Relaxed crystal structures

Si3S7 (P-3m1), relaxed in r2SCAN+rVV10:
{"group": "P-3m1", "cell": {"a": 10.521, "c": 6.117}, "sites": [["Si", "6i", 0.4386, 0.5614, 0.1269], ["S", "2c", 0, 0, 0.1548], ["S", "6i", 0.2201, 0.7799, 0.2481], ["S", "6i", 0.4497, 0.5503, 0.7767]]}

Si3S7 (P1), relaxed in r2SCAN+rVV10:
{"group": "P1", "cell": {"a": 44.285, "b": 7.772, "c": 5.85, "alpha": 90.02, "beta": 107.25, "gamma": 89.54}, "sites": [["Si", "1a", 0.0328, 0.135, 0.883], ["Si", "1a", 0.0329, 0.3645, 0.381], ["Si", "1a", 0.0679, 0.8626, 0.1323], ["Si", "1a", 0.0681, 0.6339, 0.6321], ["Si", "1a", 0.1755, 0.1289, 0.9414], ["Si", "1a", 0.1755, 0.3583, 0.4414], ["Si", "1a", 0.2105, 0.8567, 0.1923], ["Si", "1a", 0.2105, 0.6274, 0.6923], ["Si", "1a", 0.318, 0.1225, 1.0014], ["Si", "1a", 0.318, 0.3519, 0.5014], ["Si", "1a", 0.353, 0.8504, 0.2523], ["Si", "1a", 0.353, 0.621, 0.7523], ["Si", "1a", 0.4604, 0.1162, 1.0615], ["Si", "1a", 0.4604, 0.3455, 0.5615], ["Si", "1a", 0.4955, 0.844, 0.3125], ["Si", "1a", 0.4955, 0.6146, 0.8124], ["Si", "1a", 0.6029, 0.1097, 1.1216], ["Si", "1a", 0.6029, 0.3392, 0.6217], ["Si", "1a", 0.638, 0.8376, 0.3726], ["Si", "1a", 0.638, 0.6082, 0.8726], ["Si", "1a", 0.745, 0.1027, 1.1784], ["Si", "1a", 0.7456, 0.3324, 0.6807], ["Si", "1a", 0.781, 0.8314, 0.427], ["Si", "1a", 0.7813, 0.6011, 0.9271], ["S", "1a", 0.0827, 0.1058, 0.0349], ["S", "1a", 0.0829, 0.3906, 0.5303], ["S", "1a", 0.0179, 0.8922, 0.9812], ["S", "1a", 0.0181, 0.6082, 0.4822], ["S", "1a", 0.0152, 0.1385, 0.5012], ["S", "1a", 0.0135, 0.3585, -0.0003], ["S", "1a", 0.0866, 0.857, 0.5136], ["S", "1a", 0.0866, 0.638, 1.0136], ["S", "1a", 0.2254, 0.099, 0.0923], ["S", "1a", 0.2254, 0.3838, 0.5921], ["S", "1a", 0.1606, 0.8867, 1.0415], ["S", "1a", 0.1606, 0.6019, 0.5416], ["S", "1a", 0.1569, 0.1349, 0.5599], ["S", "1a", 0.1569, 0.3539, 0.0599], ["S", "1a", 0.2291, 0.8508, 0.5738], ["S", "1a", 0.2291, 0.6317, 1.0738], ["S", "1a", 0.3679, 0.0926, 0.1523], ["S", "1a", 0.3679, 0.3774, 0.6521], ["S", "1a", 0.3031, 0.8803, 1.1015], ["S", "1a", 0.3031, 0.5955, 0.6016], ["S", "1a", 0.2994, 0.1285, 0.6199], ["S", "1a", 0.2994, 0.3476, 0.1199], ["S", "1a", 0.3716, 0.8444, 0.6339], ["S", "1a", 0.3716, 0.6253, 1.1338], ["S", "1a", 0.5104, 0.0862, 0.2124], ["S", "1a", 0.5104, 0.371, 0.7122], ["S", "1a", 0.4455, 0.8739, 1.1616], ["S", "1a", 0.4455, 0.5891, 0.6617], ["S", "1a", 0.4419, 0.1221, 0.68], ["S", "1a", 0.4419, 0.3412, 0.1801], ["S", "1a", 0.514, 0.838, 0.694], ["S", "1a", 0.5141, 0.6189, 1.1939], ["S", "1a", 0.6529, 0.0798, 0.2724], ["S", "1a", 0.6529, 0.3646, 0.7723], ["S", "1a", 0.588, 0.8675, 1.2218], ["S", "1a", 0.588, 0.5828, 0.7219], ["S", "1a", 0.5844, 0.1157, 0.7401], ["S", "1a", 0.5843, 0.3348, 0.2402], ["S", "1a", 0.6566, 0.8315, 0.7541], ["S", "1a", 0.6565, 0.6125, 1.2541], ["S", "1a", 0.7949, 0.0744, 0.3229], ["S", "1a", 0.7955, 0.3551, 0.8297], ["S", "1a", 0.7309, 0.859, 1.2812], ["S", "1a", 0.7313, 0.5777, 0.7804], ["S", "1a", 0.7264, 0.1101, 0.7971], ["S", "1a", 0.7267, 0.328, 0.299], ["S", "1a", 0.8004, 0.8226, 0.8079], ["S", "1a", 0.8003, 0.609, 1.3084], ["S", "1a", 0.9478, 0.3778, 0.3528], ["S", "1a", 0.8973, 0.4705, 0.653], ["S", "1a", 0.9098, 0.5316, 0.3513], ["S", "1a", 0.8606, 0.2997, 0.5611], ["S", "1a", 0.8772, 0.0492, 0.609], ["S", "1a", 0.8796, 0.9563, 0.2862], ["S", "1a", 0.9262, 0.9642, 0.2892], ["S", "1a", 0.9321, 0.1825, 1.1105]]}

Si3S7 (P-1), relaxed in r2SCAN+rVV10:
{"group": "P-1", "cell": {"a": 6.236, "b": 6.202, "c": 17.161, "alpha": 72.26, "beta": 62.15, "gamma": 58.44}, "sites": [["Si", "2i", -0.0777, 0.0541, -0.0688], ["Si", "2i", -0.0274, 0.0854, -0.2646], ["Si", "2i", -0.0108, 0.0292, -0.4212], ["S", "2i", -0.2399, -0.0878, 0.0633], ["S", "2i", 0.0552, -0.1992, -0.1607], ["S", "2i", -0.369, 0.4154, -0.1015], ["S", "2i", -0.1018, 0.4313, -0.2322], ["S", "2i", 0.3031, -0.0152, -0.3885], ["S", "2i", -0.3401, 0.1242, -0.2964], ["S", "2i", -0.0892, 0.3007, -0.5285]]}

Si3S7 (P21/c), relaxed in r2SCAN+rVV10:
{"group": "P2_1/c", "cell": {"a": 6.885, "b": 6.043, "c": 23.055, "beta": 82.85}, "sites": [["Si", "4e", -0.1735, -0.094, 0.206], ["Si", "4e", -0.2699, 0.076, 0.1035], ["Si", "4e", -0.1699, 0.5726, 0.0323], ["S", "4e", -0.4552, -0.0478, 0.1782], ["S", "4e", 0.0086, 0.0606, 0.1358], ["S", "4e", 0.1204, 0.5531, 0.055], ["S", "4e", -0.3885, 0.3961, 0.0879], ["S", "4e", -0.2836, -0.1008, 0.024], ["S", "4e", -0.1293, -0.4439, 0.2052], ["S", "4e", -0.171, 0.0541, 0.2899]]}

Si3S7 (P1), relaxed in r2SCAN+rVV10:
{"group": "P1", "cell": {"a": 21.735, "b": 19.644, "c": 5.533, "alpha": 85.4, "beta": 80.9, "gamma": 60}, "sites": [["Si", "1a", 0.337, -0.084, 0.624], ["Si", "1a", 0.337, -0.0838, 0.1244], ["Si", "1a", -0.2996, 0.0518, -0.5928], ["Si", "1a", -0.3004, 0.0519, -0.092], ["Si", "1a", 0.1014, 0.253, 0.1784], ["Si", "1a", 0.1012, 0.2532, 0.6782], ["Si", "1a", -0.0739, -0.2801, -0.2204], ["Si", "1a", -0.0736, -0.2803, -0.7203], ["Si", "1a", -0.2411, 0.3, 0.6172], ["Si", "1a", -0.2416, 0.2998, 0.1171], ["Si", "1a", 0.2588, -0.3125, -0.6544], ["Si", "1a", 0.2591, -0.3127, -0.154], ["Si", "1a", 0.3991, 0.1478, 0.5224], ["Si", "1a", 0.3992, 0.1477, 1.0224], ["Si", "1a", -0.3731, -0.1665, -0.541], ["Si", "1a", -0.373, -0.1665, -0.041], ["Si", "1a", -0.1652, 0.5174, 0.4205], ["Si", "1a", -0.1654, 0.5175, -0.0794], ["Si", "1a", 0.1898, -0.5386, -0.4508], ["Si", "1a", 0.1901, -0.5387, 0.0492], ["Si", "1a", -0.523, 0.3716, 0.343], ["Si", "1a", -0.5243, 0.3727, 0.8431], ["Si", "1a", 0.5458, -0.3921, -0.373], ["Si", "1a", 0.5469, -0.3929, -0.8739], ["S", "1a", 0.4091, -0.0759, 0.3273], ["S", "1a", 0.2658, -0.0921, 0.4202], ["S", "1a", 0.3848, -0.1791, 0.8725], ["S", "1a", 0.2861, 0.0111, 0.8783], ["S", "1a", -0.3763, 0.0529, -0.2969], ["S", "1a", -0.2245, 0.0516, -0.3869], ["S", "1a", -0.3434, 0.1473, -0.8433], ["S", "1a", -0.2549, -0.0437, -0.8433], ["S", "1a", 0.1835, 0.2359, -0.1182], ["S", "1a", 0.0188, 0.2716, -0.0251], ["S", "1a", 0.1305, 0.1588, 0.4369], ["S", "1a", 0.0708, 0.3472, 0.4203], ["S", "1a", -0.1557, -0.2636, 0.0763], ["S", "1a", 0.0086, -0.2979, -0.0173], ["S", "1a", -0.1042, -0.1857, -0.4783], ["S", "1a", -0.0429, -0.3743, -0.4625], ["S", "1a", -0.1676, 0.3038, 0.3191], ["S", "1a", -0.3137, 0.2932, 0.4161], ["S", "1a", -0.1954, 0.205, 0.865], ["S", "1a", -0.2874, 0.3955, 0.8683], ["S", "1a", 0.1847, -0.3158, -0.3567], ["S", "1a", 0.3328, -0.3089, -0.4518], ["S", "1a", 0.2121, -0.2173, 0.0972], ["S", "1a", 0.3048, -0.4081, 0.0953], ["S", "1a", 0.4738, 0.15, 0.2256], ["S", "1a", 0.3242, 0.1459, 0.3194], ["S", "1a", 0.4442, 0.0523, 0.7715], ["S", "1a", 0.355, 0.2432, 0.7727], ["S", "1a", -0.4486, -0.1665, -0.244], ["S", "1a", -0.2968, -0.1674, -0.3382], ["S", "1a", -0.4162, -0.071, -0.7914], ["S", "1a", -0.3312, -0.262, -0.7896], ["S", "1a", -0.0875, 0.5129, 0.1229], ["S", "1a", -0.2421, 0.5206, 0.2181], ["S", "1a", -0.124, 0.4222, 0.672], ["S", "1a", -0.2072, 0.6129, 0.6693], ["S", "1a", 0.1135, -0.5372, -0.153], ["S", "1a", 0.2655, -0.5386, -0.2487], ["S", "1a", 0.1479, -0.4435, -0.7017], ["S", "1a", 0.2328, -0.6341, -0.7], ["S", "1a", -0.4477, 0.3715, 0.0438], ["S", "1a", -0.5995, 0.3728, 0.1421], ["S", "1a", -0.4824, 0.2767, 0.5969], ["S", "1a", -0.5644, 0.4676, 0.5892], ["S", "1a", 0.4732, -0.398, -0.0747], ["S", "1a", 0.6196, -0.3875, -0.172], ["S", "1a", 0.5021, -0.2971, -0.6249], ["S", "1a", 0.5905, -0.4879, -0.6221], ["S", "1a", 0.0807, 0.0439, -0.0391], ["S", "1a", -0.0242, 0.1221, 0.0877], ["S", "1a", 0.0802, 0.011, -0.383], ["S", "1a", -0.0687, 0.0625, -0.7024], ["S", "1a", -0.1092, 0.0177, -0.9175], ["S", "1a", -0.0363, -0.0995, 0.019], ["S", "1a", 0.0083, -0.1081, -0.3407], ["S", "1a", 0.1014, -0.1033, -0.3631]]}

Si3S7 (P1), relaxed in r2SCAN+rVV10:
{"group": "P1", "cell": {"a": 42.901, "b": 7.825, "c": 5.837, "alpha": 89.96, "beta": 104.96, "gamma": 88.31}, "sites": [["Si", "1a", 0.0323, 0.135, 0.883], ["Si", "1a", 0.0323, 0.3663, 0.3826], ["Si", "1a", 0.0681, 0.859, 0.1206], ["Si", "1a", 0.0682, 0.6301, 0.6202], ["Si", "1a", 0.1777, 0.1118, 0.9043], ["Si", "1a", 0.1777, 0.3414, 0.4043], ["Si", "1a", 0.2131, 0.8356, 0.1443], ["Si", "1a", 0.2131, 0.6059, 0.6444], ["Si", "1a", 0.3227, 0.0882, 0.9289], ["Si", "1a", 0.3227, 0.3179, 0.4289], ["Si", "1a", 0.3582, 0.812, 0.1689], ["Si", "1a", 0.3582, 0.5824, 0.669], ["Si", "1a", 0.4678, 0.0647, 0.9534], ["Si", "1a", 0.4678, 0.2943, 0.4533], ["Si", "1a", 0.5032, 0.7885, 0.1934], ["Si", "1a", 0.5032, 0.5588, 0.6934], ["Si", "1a", 0.6128, 0.0411, 0.9779], ["Si", "1a", 0.6128, 0.2707, 0.4778], ["Si", "1a", 0.6483, 0.7649, 0.2179], ["Si", "1a", 0.6483, 0.5352, 0.7179], ["Si", "1a", 0.7578, 0.0179, 1.0022], ["Si", "1a", 0.7578, 0.2475, 0.5005], ["Si", "1a", 0.7935, 0.7414, 0.2412], ["Si", "1a", 0.7938, 0.5109, 0.7406], ["S", "1a", 0.0833, 0.0983, 0.0166], ["S", "1a", 0.0833, 0.3849, 0.5182], ["S", "1a", 0.0171, 0.8952, 0.9857], ["S", "1a", 0.0173, 0.6118, 0.4836], ["S", "1a", 0.0129, 0.1475, 0.5069], ["S", "1a", 0.0133, 0.3609, 0.0061], ["S", "1a", 0.0872, 0.8501, 0.497], ["S", "1a", 0.087, 0.6326, 0.997], ["S", "1a", 0.2286, 0.0745, 0.0414], ["S", "1a", 0.2286, 0.362, 0.5417], ["S", "1a", 0.1622, 0.8728, 1.0073], ["S", "1a", 0.1622, 0.5853, 0.5069], ["S", "1a", 0.1589, 0.121, 0.5278], ["S", "1a", 0.1589, 0.3383, 0.0277], ["S", "1a", 0.232, 0.8264, 0.5209], ["S", "1a", 0.2319, 0.609, 1.021], ["S", "1a", 0.3737, 0.051, 0.066], ["S", "1a", 0.3737, 0.3385, 0.5663], ["S", "1a", 0.3073, 0.8493, 1.0318], ["S", "1a", 0.3073, 0.5618, 0.5315], ["S", "1a", 0.3039, 0.0974, 0.5523], ["S", "1a", 0.3039, 0.3148, 0.0522], ["S", "1a", 0.377, 0.8029, 0.5455], ["S", "1a", 0.377, 0.5854, 1.0456], ["S", "1a", 0.5187, 0.0274, 0.0905], ["S", "1a", 0.5187, 0.3149, 0.5908], ["S", "1a", 0.4523, 0.8258, 1.0563], ["S", "1a", 0.4523, 0.5382, 0.556], ["S", "1a", 0.449, 0.0738, 0.5768], ["S", "1a", 0.449, 0.2913, 0.0767], ["S", "1a", 0.5221, 0.7793, 0.5699], ["S", "1a", 0.522, 0.5619, 1.07], ["S", "1a", 0.6638, 0.0038, 0.115], ["S", "1a", 0.6638, 0.2913, 0.6152], ["S", "1a", 0.5973, 0.8021, 1.0809], ["S", "1a", 0.5974, 0.5147, 0.5805], ["S", "1a", 0.594, 0.0503, 0.6013], ["S", "1a", 0.594, 0.2677, 0.1012], ["S", "1a", 0.6671, 0.7557, 0.5945], ["S", "1a", 0.6671, 0.5383, 1.0946], ["S", "1a", 0.8088, -0.0193, 0.1386], ["S", "1a", 0.8087, 0.2667, 0.6349], ["S", "1a", 0.7425, 0.7788, 1.1063], ["S", "1a", 0.7428, 0.4921, 0.6043], ["S", "1a", 0.7391, 0.027, 0.6254], ["S", "1a", 0.7388, 0.2442, 0.1242], ["S", "1a", 0.8132, 0.7297, 0.6174], ["S", "1a", 0.8123, 0.5154, 1.1175], ["S", "1a", 0.8764, 0.2268, 0.1393], ["S", "1a", 0.8931, 0.4311, 0.9939], ["S", "1a", 0.8891, 0.0052, 0.9927], ["S", "1a", 0.9399, 0.4622, 0.195], ["S", "1a", 0.9369, -0.0468, 0.1576], ["S", "1a", 0.9371, 0.4984, 0.5369], ["S", "1a", 0.9395, -0.0758, 0.5147], ["S", "1a", 0.9112, 0.7234, 0.5425]]}

Si3S7 (P-1), relaxed in r2SCAN+rVV10:
{"group": "P-1", "cell": {"a": 5.534, "b": 5.996, "c": 33.104, "alpha": 84.07, "beta": 88.57, "gamma": 63.9}, "sites": [["Si", "2i", 0.0844, 0.1173, 0.3684], ["Si", "2i", 0.1173, 0.2222, 0.0737], ["Si", "2i", 0.148, 0.3328, 0.7792], ["Si", "2i", 0.3517, 0.6686, 0.2207], ["Si", "2i", 0.3831, 0.7764, 0.9264], ["Si", "2i", 0.415, 0.8844, 0.6316], ["S", "2i", 0.0255, 0.1711, 0.6423], ["S", "2i", 0.0355, 0.0496, 0.7662], ["S", "2i", 0.0678, 0.5949, 0.4747], ["S", "2i", 0.0967, 0.8691, 0.8781], ["S", "2i", 0.1302, 0.0448, 0.5195], ["S", "2i", 0.1691, 0.6852, 0.9747], ["S", "2i", 0.2295, 0.5059, 0.0864], ["S", "2i", 0.2394, 0.3852, 0.2078], ["S", "2i", 0.3045, 0.5972, 0.6203], ["S", "2i", 0.301, 0.203, 0.3199], ["S", "2i", 0.3614, 0.425, 0.731], ["S", "2i", 0.3693, 0.0281, 0.4167], ["S", "2i", 0.4348, 0.2391, 0.8275], ["S", "2i", 0.4953, 0.0601, 0.9392]]}
